Relaxed surfaces of Co21B6Sb2 (Fm-3m)

Miller indices refer to the conventional cell with roughly a = 10.6 Å. A slab's termination, or an adsorbate's site, needn't be the most stable one. Unless it was free, the lattice is the bulk crystal's, which may come from another functional.

A (100) slab (24 B, 84 Co and 8 Sb atoms, net moment 99 μB), relaxed in RPBE:
116
Lattice="7.5194 0 0 0 15.0388 0 0 0 24.914" pbc="T T F"
Sb 3.76 0.006 7.087
Sb 0 3.687 7.086
B 3.76 3.827 7.813
B 3.76 11.209 7.781
Co 1.281 1.304 8.046
Co 6.238 1.304 8.046
Co 1.237 6.218 8.089
Co 6.282 6.218 8.089
Co 1.265 8.738 8.104
Co 6.254 8.738 8.104
Co 1.294 13.812 8.062
Co 6.226 13.812 8.062
Co 3.76 9.401 8.529
Co 1.928 11.228 8.521
Co 5.592 11.228 8.521
Co 3.76 12.986 8.541
Co 3.76 2.032 8.577
Co 2.005 3.806 8.599
Co 5.514 3.806 8.599
Co 3.76 5.658 8.569
Co 0 0.029 9.66
Co 0 7.492 9.735
Co 0 10.024 9.728
Co 0 12.518 9.678
Co 2.524 0.005 9.754
Co 4.995 0.005 9.754
B 2.089 2.107 9.799
B 5.43 2.107 9.799
Co 0 2.536 9.774
Co 0 5.001 9.821
B 2.086 5.438 9.843
B 5.433 5.438 9.843
Co 2.514 7.513 9.767
Co 5.006 7.513 9.767
B 2.099 9.601 9.81
B 5.421 9.601 9.81
B 2.097 12.934 9.767
B 5.422 12.934 9.767
Co 3.76 2.037 11.049
Co 3.76 9.507 11.02
Co 2.012 11.274 10.996
Co 5.508 11.274 10.996
Co 3.76 13.027 11.015
Co 2.01 3.767 11.075
Co 5.51 3.767 11.075
Co 3.76 5.513 11.053
Co 1.251 13.78 11.535
Co 6.269 13.78 11.535
Co 1.258 1.256 11.559
Co 6.261 1.256 11.559
Co 1.257 6.268 11.614
Co 6.262 6.268 11.614
Co 1.251 8.774 11.593
Co 6.269 8.774 11.593
B 3.76 11.273 12.137
B 3.76 3.767 12.202
Sb 3.76 0.007 12.427
Sb 0 11.282 12.426
Sb 0 3.753 12.487
Sb 3.76 7.516 12.488
B 0 15.032 12.712
B 0 7.525 12.777
Co 2.509 10.025 13.321
Co 5.01 10.025 13.321
Co 2.503 12.531 13.3
Co 5.017 12.531 13.3
Co 2.501 2.504 13.355
Co 5.018 2.504 13.355
Co 2.509 5.019 13.379
Co 5.01 5.019 13.379
Co 1.75 15.031 13.839
Co 5.769 15.031 13.839
Co 0 1.722 13.865
Co 0 5.772 13.899
Co 1.748 7.524 13.918
Co 5.771 7.524 13.918
Co 0 9.292 13.894
Co 0 13.286 13.861
Co 3.76 1.224 15.14
B 1.67 1.653 15.115
B 5.849 1.653 15.115
B 1.662 5.864 15.147
B 5.857 5.864 15.147
B 1.661 9.197 15.104
B 5.858 9.197 15.104
Co 1.246 11.285 15.147
Co 6.273 11.285 15.147
B 1.674 13.36 15.071
B 5.846 13.36 15.071
Co 3.76 13.797 15.093
Co 1.235 3.755 15.16
Co 6.284 3.755 15.16
Co 3.76 6.281 15.236
Co 3.76 8.775 15.186
Co 3.76 11.306 15.179
Co 3.76 3.73 15.254
Co 0 1.728 16.337
Co 0 13.14 16.345
Co 1.754 14.992 16.315
Co 5.765 14.992 16.315
Co 0 5.813 16.373
Co 1.832 7.57 16.393
Co 5.687 7.57 16.393
Co 0 9.398 16.385
Co 2.495 10.061 16.81
Co 5.025 10.061 16.81
Co 2.523 12.58 16.825
Co 4.997 12.58 16.825
Co 2.479 2.456 16.868
Co 5.041 2.456 16.868
Co 2.466 4.986 16.852
Co 5.053 4.986 16.852
B 0 7.589 17.133
B 0 14.971 17.101
Sb 3.76 0.073 17.828
Sb 0 3.754 17.827

A (100) slab with S added as an adsorbate (24 B, 84 Co, 1 S and 8 Sb atoms, net moment 97.8 μB), relaxed in RPBE with the first 60 atoms held:
117
Lattice="7.5194 0 0 0 15.0388 0 0 0 24.914" pbc="T T F"
Sb 3.76 0.006 5.837
Sb 0 3.687 5.836
B 3.76 11.209 6.531
B 3.76 3.827 6.563
Co 1.281 1.304 6.796
Co 6.238 1.304 6.796
Co 1.237 6.218 6.839
Co 6.282 6.218 6.839
Co 1.294 13.812 6.812
Co 6.226 13.812 6.812
Co 1.265 8.738 6.854
Co 6.254 8.738 6.854
Co 3.76 2.032 7.327
Co 2.005 3.806 7.349
Co 5.514 3.806 7.349
Co 3.76 5.658 7.319
Co 3.76 9.401 7.279
Co 1.928 11.228 7.271
Co 5.592 11.228 7.271
Co 3.76 12.986 7.291
Co 0 0.029 8.41
Co 0 12.518 8.428
Co 2.524 0.005 8.504
Co 4.995 0.005 8.504
B 2.089 2.107 8.549
B 5.43 2.107 8.549
Co 0 2.536 8.524
Co 0 7.492 8.485
Co 2.514 7.513 8.517
Co 5.006 7.513 8.517
Co 0 10.024 8.478
B 2.097 12.934 8.517
B 5.422 12.934 8.517
Co 0 5.001 8.571
B 2.086 5.438 8.593
B 5.433 5.438 8.593
B 2.099 9.601 8.56
B 5.421 9.601 8.56
Co 2.012 11.274 9.746
Co 5.508 11.274 9.746
Co 3.76 2.037 9.799
Co 2.01 3.767 9.825
Co 5.51 3.767 9.825
Co 3.76 5.513 9.803
Co 3.76 9.507 9.77
Co 3.76 13.027 9.765
Co 1.258 1.256 10.309
Co 6.261 1.256 10.309
Co 1.251 8.774 10.343
Co 6.269 8.774 10.343
Co 1.251 13.78 10.285
Co 6.269 13.78 10.285
Co 1.257 6.268 10.364
Co 6.262 6.268 10.364
B 3.76 11.273 10.887
B 3.76 3.767 10.952
Sb 3.76 0.007 11.177
Sb 0 3.753 11.237
Sb 3.76 7.516 11.238
Sb 0 11.282 11.176
B 0 7.529 11.527
B 0 15.027 11.466
Co 2.501 2.503 12.103
Co 5.018 2.503 12.103
Co 2.509 5.019 12.124
Co 5.011 5.019 12.124
Co 2.507 10.023 12.071
Co 5.013 10.023 12.071
Co 2.501 12.533 12.056
Co 5.018 12.533 12.056
Co 0 1.719 12.611
Co 0 5.775 12.642
Co 0 9.294 12.644
Co 0 13.282 12.619
Co 1.753 15.026 12.594
Co 5.767 15.026 12.594
Co 1.748 7.527 12.665
Co 5.772 7.527 12.665
B 1.674 9.206 13.849
B 5.846 9.206 13.849
B 1.688 13.353 13.832
B 5.831 13.353 13.832
Co 3.76 1.231 13.887
B 1.669 1.653 13.863
B 5.851 1.653 13.863
Co 1.233 3.758 13.896
Co 6.287 3.758 13.896
B 1.662 5.86 13.889
B 5.858 5.859 13.889
Co 3.76 8.765 13.931
Co 1.244 11.286 13.909
Co 3.76 11.303 13.896
Co 6.275 11.286 13.909
Co 3.76 13.794 13.871
Co 3.76 3.734 13.999
Co 3.76 6.277 13.972
Co 0 1.732 15.083
Co 0 5.806 15.116
Co 1.828 7.562 15.135
Co 5.692 7.562 15.135
Co 0 9.384 15.13
Co 0 13.15 15.1
Co 1.753 14.995 15.067
Co 5.767 14.995 15.067
Co 2.455 2.475 15.604
Co 5.065 2.475 15.604
Co 2.469 4.992 15.598
Co 5.05 4.992 15.598
Co 2.462 10.003 15.586
Co 5.057 10.003 15.586
Co 2.477 12.588 15.612
Co 5.042 12.588 15.612
B 0 7.576 15.881
B 0 14.982 15.855
Sb 3.76 0.177 16.559
Sb 0 3.754 16.576
S 3.76 11.246 16.951
